Relaxed crystal structures

Li2HfBr6 (P-31m), relaxed in r2SCAN+rVV10:
{"group": "P-31m", "cell": {"a": 6.636, "c": 6.253}, "sites": [["Li", "2c", "1/3", "2/3", 0], ["Hf", "1a", 0, 0, 0], ["Br", "6k", 0.3214, 0, 0.2411]]}

Cu2TiBr6 (C2/m), relaxed in r2SCAN+rVV10:
{"group": "C2/m", "cell": {"a": 6.576, "b": 11.577, "c": 6.199, "beta": 92.72}, "sites": [["Ti", "2a", 0, 0, 0], ["Cu", "4i", 0.7972, 0, 0.4198], ["Br", "4i", 0.3311, 0, 0.2334], ["Br", "8j", 0.8602, 0.1649, 0.225]]}

Cu2SnBr6 (C2/m), relaxed in r2SCAN+rVV10:
{"group": "C2/m", "cell": {"a": 6.767, "b": 11.318, "c": 6.637, "beta": 96.61}, "sites": [["Sn", "2a", 0, 0, 0], ["Cu", "4i", 0.7352, 0, 0.4252], ["Br", "4i", 0.3527, 0, 0.2456], ["Br", "8j", 0.8549, 0.1601, 0.2351]]}

Cu2SnBr6 (P-1), relaxed in r2SCAN+rVV10:
{"group": "P-1", "cell": {"a": 6.692, "b": 6.695, "c": 6.582, "alpha": 101.42, "beta": 98.73, "gamma": 120.05}, "sites": [["Sn", "1a", 0, 0, 0], ["Cu", "2i", 0.755, 0.4432, 0.3076], ["Br", "2i", 0.7409, 0.7696, 0.2404], ["Br", "2i", 0.099, 0.4285, 0.2638], ["Br", "2i", 0.394, 0.0656, 0.2489]]}

Cu2SnBr6 (Cm), relaxed in r2SCAN+rVV10:
{"group": "Cm", "cell": {"a": 6.767, "b": 11.586, "c": 6.7, "beta": 111.36}, "sites": [["Sn", "2a", 0.995, 0, 0.985], ["Cu", "4b", 0.1273, 0.3393, 0.4009], ["Br", "2a", 0.7597, 0, 0.2627], ["Br", "4b", 0.2423, 0.1617, 0.2802], ["Br", "2a", 0.2395, 0, 0.7811], ["Br", "4b", 0.7437, 0.1691, 0.7822]]}

Cu2SnBr6 (C2), relaxed in r2SCAN+rVV10:
{"group": "C2", "cell": {"a": 6.73, "b": 11.637, "c": 6.598, "beta": 111.11}, "sites": [["Sn", "2a", 0, 0.004, 0], ["Cu", "4c", 0.1175, 0.3334, 0.3176], ["Br", "4c", 0.7586, 0.0066, 0.2402], ["Br", "4c", 0.2628, 0.1585, 0.2528], ["Br", "4c", 0.2437, 0.832, 0.2592]]}
